Relaxed crystal structures

HfVBr6 (P-31m), relaxed in r2SCAN+U:
{"group": "P-31m", "cell": {"a": 6.856, "c": 6.447}, "sites": [["Hf", "1a", 0, 0, 0], ["V", "1b", 0, 0, 0.5], ["Br", "6k", 0.3035, 0, 0.2467]]}

HfVBr6 (R3), relaxed in r2SCAN+U:
{"group": "R3", "cell": {"a": 6.644, "c": 19.482}, "sites": [["Hf", "3a", 0, 0, 0.3333], ["V", "3a", 0, 0, 0.6664], ["Br", "9b", 0.3497, -0.0038, 0.0777], ["Br", "9b", 0.6467, -0.0045, 0.9221]]}

MgHfBr6 (R3), relaxed in r2SCAN+U:
{"group": "R3", "cell": {"a": 6.716, "c": 19.5}, "sites": [["Hf", "3a", 0, 0, 0.3333], ["Mg", "3a", 0, 0, 0.6664], ["Br", "9b", 0.3528, -0.0061, 0.0778], ["Br", "9b", 0.6415, -0.0069, 0.9221]]}
